Relaxed structures from a DFT study of these cases:
- bulk wurtzite AlN; stress-free
- bulk bcc Mo; stress-free
- a shorted capacitor of wurtzite AlN (0001) between Mo(110) electrodes; 8 cation planes thick, bcc Mo strained to fit the film, abrupt single-domain model

They can include metastable forms, forms that only their symmetry keeps from distorting, and reference structures, such as a clean host or a free molecule. Many lattices were held, and may come from another functional. Learned potentials proposed many of the starting structures, and made any amorphous part.

A periodic stack of film and electrode (40 Al, 30 Mo and 40 N atoms), relaxed in r2SCAN+rVV10 with its third lattice vector free:
110
Lattice="0 5.3705 0 -7.7517 2.6853 0 3.5897 -2.8287 31.6213" pbc="T T T"
Al -6.097 5.278 0.019
Al -3.007 5.296 0.009
Al -7.643 7.929 0.032
N 0.106 -0.081 1.914
N -4.538 2.618 1.888
N -1.455 2.576 1.892
N -6.088 5.272 1.927
N -2.98 5.281 1.898
Al -1.442 0.804 2.502
Al -6.087 3.494 2.496
Al -2.991 3.491 2.484
Al 0.105 3.481 2.469
Al -4.541 6.187 2.465
N -1.441 0.807 4.393
N -6.091 3.487 4.391
N -2.99 3.494 4.383
N 0.105 3.492 4.375
N -4.538 6.182 4.373
Al 0.11 -0.092 4.971
Al -4.539 2.596 4.97
Al -1.44 2.599 4.97
Al -6.091 5.284 4.956
Al -2.994 5.285 4.968
N 0.11 -0.089 6.87
N -4.541 2.597 6.868
N -1.44 2.599 6.867
N -6.092 5.285 6.86
N -2.995 5.284 6.866
Al -1.443 0.808 7.448
Al -6.092 3.496 7.449
Al -2.991 3.494 7.449
Al 0.112 3.492 7.453
Al -4.544 6.178 7.453
N -1.443 0.81 9.343
N -2.991 3.496 9.343
N -6.092 3.499 9.351
N 0.112 3.493 9.354
N -4.544 6.179 9.353
Al 0.106 -0.083 9.926
Al -4.539 2.602 9.928
Al -1.445 2.598 9.93
Al -6.091 5.285 9.942
Al -2.989 5.283 9.931
N 0.107 -0.083 11.822
N -4.537 2.602 11.823
N -1.449 2.599 11.822
N -2.986 5.284 11.825
N -6.09 5.284 11.861
Al -1.442 0.813 12.428
Al -6.091 3.472 12.406
Al -2.99 3.498 12.433
Al 0.086 3.503 12.397
Al -4.518 6.191 12.403
N -1.44 0.809 14.309
N -6.089 3.48 14.323
N -2.993 3.498 14.317
N 0.1 3.498 14.301
N -4.536 6.193 14.315
Al 1.657 2.601 14.648
Al 0.095 -0.089 14.946
Al -1.447 2.593 14.944
Al -2.983 5.285 14.946
Al -4.524 2.608 14.964
N 0.1 -0.114 16.792
N -4.529 2.594 16.833
N -1.441 2.594 16.797
N -3.007 5.301 16.804
Al -1.437 0.806 17.517
Al -2.952 3.536 17.525
Al 1.647 0.592 17.626
Al -4.425 0.875 17.644
Al -0.095 3.58 17.711
Mo 1.5 2.471 19.54
Mo -3.842 3.059 20.118
Mo -1.441 4.042 20.12
Mo 1.272 -0.436 20.156
Mo -3.894 0.42 20.211
Mo -1.291 1.311 20.216
N 0.671 1.425 21.028
Mo 2.524 -1.415 22.318
Mo 2.471 1.282 22.327
Mo -0.045 3.011 22.344
Mo -2.676 2.156 22.393
Mo -2.665 4.808 22.384
Mo -0.133 0.223 22.483
Mo 1.204 -0.572 24.621
Mo -3.97 0.33 24.607
Mo -1.398 1.24 24.618
Mo 1.196 2.129 24.59
Mo -3.982 3.027 24.565
Mo -1.406 3.894 24.618
Mo 2.493 -1.434 26.808
Mo -0.109 0.311 26.831
Mo 2.482 1.251 26.849
Mo -2.675 2.107 26.833
Mo -2.698 4.799 26.803
Mo -0.09 2.99 26.853
Mo 1.156 -0.501 28.987
Mo -4.013 0.45 29.027
Mo -1.483 1.162 29.002
Mo 1.234 2.072 28.991
Mo -3.965 3.11 29.008
Mo -1.347 3.774 28.997
N 2.144 -2.064 30.91
N -2.529 0.671 31.006
N 0.631 0.686 30.973
N -0.974 3.369 31.138
N -4.046 3.323 31.163
Al -0.955 -0.21 31.596
Al 2.162 -0.248 31.608
